Relaxed structures: PtGe on BP(001)

The contact is strained to fit the semiconductor's face, in one or more orientations, and the learned potential PET-MAD chose the terminations. DFT then relaxed each cell, with the semiconductor's middle held.

A periodic cell with two interfaces (B63Ge24P70Pt31), relaxed in r2SCAN:
188
Lattice="3.2046 6.4092 0 -9.6138 3.2046 0 -0.3661 2.7713 35.1946" pbc="T T T"
B 0 0 0
B -6.409 3.205 0
B -3.205 3.205 0
B 0 3.205 0
B -6.409 6.409 0
B -3.205 6.409 0
B 0 6.409 0
P -3.205 1.602 1.133
P 0 1.602 1.133
P -6.409 4.807 1.133
P -3.205 4.807 1.133
P 0 4.807 1.133
P -6.409 8.012 1.133
P -3.205 8.011 1.133
B -1.602 1.602 2.266
B -8.011 4.807 2.266
B -4.807 4.807 2.266
B -1.602 4.807 2.266
B 1.602 4.807 2.266
B -4.807 8.011 2.266
B -1.602 8.011 2.266
P -8.011 3.205 3.399
P -4.807 3.205 3.399
P -1.602 3.205 3.399
P -8.011 6.409 3.399
P -4.807 6.409 3.399
P -1.602 6.409 3.399
P 1.602 6.409 3.399
B -6.409 3.207 4.529
B -3.207 3.195 4.539
B 0.001 3.207 4.54
B -6.416 6.417 4.525
B -3.196 6.402 4.526
B -0.004 6.408 4.541
B -6.411 9.622 4.538
P -3.204 1.594 5.691
P -0.005 1.612 5.687
P -6.41 4.819 5.655
P -3.201 4.799 5.663
P -0.004 4.806 5.677
P -6.416 8.017 5.661
P -3.201 8.004 5.651
B -8.003 4.821 6.798
B -4.807 4.832 6.78
B -1.609 4.759 6.812
B 1.6 4.85 6.807
B -4.804 7.989 6.766
B -1.616 8.006 6.807
B -1.604 1.602 6.855
P -4.813 3.251 7.901
P -1.633 6.354 7.902
P -7.998 6.466 7.91
P -4.793 9.572 7.871
P -1.622 3.18 8.034
P -4.81 6.417 7.952
P 1.617 6.428 8.018
B -6.417 3.215 8.987
B 0.06 3.204 9.103
B -3.202 6.378 9.086
B -0.081 6.415 9.074
B -6.424 6.459 9.076
B -6.301 9.588 9.107
B -3.294 3.233 9.154
P -9.108 4.793 10.146
P -6.731 4.821 10.067
P -2.9 8.027 10.082
P -0.017 4.82 10.184
P -0.497 8.008 10.175
P -6.268 8.005 10.328
P -3.365 4.819 10.358
Pt 1.556 5.305 11.728
Pt -5.319 4.705 11.903
Pt -1.558 4.721 11.93
Pt -4.355 7.764 11.892
Pt -0.058 1.292 12.322
Pt 0.141 7.777 12.346
Ge -7.43 3.635 12.942
Ge 0.299 3.53 13.118
Ge -2.033 6.91 13.078
Ge -3.498 3.594 13.274
Ge -5.784 6.693 13.619
Ge 1.727 6.593 13.969
Pt -5.707 4.393 14.676
Pt -3.752 8.031 14.666
Pt -1.661 4.74 14.754
Pt -7.809 7.469 14.887
Pt -9.053 4.73 15.004
Pt -0.353 7.568 15.016
Ge -3.726 5.685 15.731
Ge -1.603 2.481 15.95
Ge -5.854 8.827 15.994
Ge -2.078 8.859 16.398
Ge -7.389 5.61 16.585
Ge -0.042 5.633 16.586
Pt -5.196 4.719 17.475
Pt -4.029 7.552 17.467
Pt -2.056 4.396 17.616
Pt -7.55 7.928 17.689
Pt -0.021 8.012 17.725
Pt -6.332 10.842 17.698
Ge -4.171 9.86 18.585
Ge 0.047 3.526 18.802
Ge -2.02 6.764 18.774
Ge -5.745 6.71 19.152
Ge -3.682 3.516 19.359
Ge 1.797 6.628 19.394
Pt -5.901 4.458 20.276
Pt -1.775 4.855 20.408
Pt -3.996 8.067 20.419
Pt -9.071 4.858 20.52
Pt -7.828 7.497 20.498
Pt -0.22 7.506 20.56
Ge -1.553 2.541 21.438
Ge -3.796 5.865 21.575
Ge -6.032 8.937 21.552
Ge -2.022 8.933 21.611
Ge -7.173 5.522 22.147
Ge -0.051 5.551 22.092
Pt -2.03 4.403 23.216
Pt -5.059 4.538 23.268
Pt -7.879 7.678 23.306
Pt -5.674 10.696 23.371
Pt -4.907 7.516 23.459
Pt 0.97 7.654 23.467
Pt -1.955 7.455 23.553
P -8.391 6.001 24.909
P -1.971 9.255 24.923
P -1.987 2.876 25.002
P 1.267 5.974 25.012
P -5.163 9.176 24.991
P -1.977 5.84 25.087
P -5.133 5.963 25.066
B -0.355 2.826 26.086
B -0.343 5.915 26.129
B -6.795 5.959 26.086
B -6.758 9.185 26.126
B -3.557 9.219 26.085
B -0.387 9.224 26.102
B -3.564 5.928 26.191
P -6.784 7.571 27.247
P -3.559 7.592 27.24
P -0.363 7.581 27.216
P -6.758 10.806 27.231
P -6.771 4.379 27.258
P -3.584 4.355 27.315
P -0.351 4.362 27.294
B -5.185 4.371 28.418
B -1.963 4.364 28.415
B -8.366 7.57 28.408
B -5.17 7.578 28.375
B -1.959 7.584 28.377
B 1.241 7.588 28.365
B -5.17 10.793 28.388
P -8.37 5.973 29.537
P -5.171 5.982 29.53
P -1.965 5.98 29.524
P 1.242 5.983 29.517
P -5.177 9.182 29.516
P -1.971 9.175 29.534
P 1.239 9.173 29.532
B -0.364 2.767 30.664
B -6.771 5.977 30.666
B -3.567 5.979 30.66
B -0.362 5.98 30.656
B -6.774 9.183 30.657
B -3.576 9.177 30.659
B -0.365 9.177 30.663
P -3.571 4.374 31.796
P -0.366 4.374 31.796
P -6.775 7.578 31.796
P -3.571 7.578 31.796
P -0.366 7.578 31.796
P -6.775 10.783 31.796
P -3.571 10.783 31.796
B -5.173 4.374 32.929
B -1.968 4.374 32.929
B -8.378 7.578 32.929
B -5.173 7.578 32.929
B -1.968 7.578 32.929
B 1.236 7.578 32.929
B -5.173 10.783 32.929
P -8.378 5.976 34.062
P -5.173 5.976 34.062
P -1.968 5.976 34.062
P 1.236 5.976 34.062
P -5.173 9.181 34.062
P -1.968 9.181 34.062
P 1.236 9.181 34.062
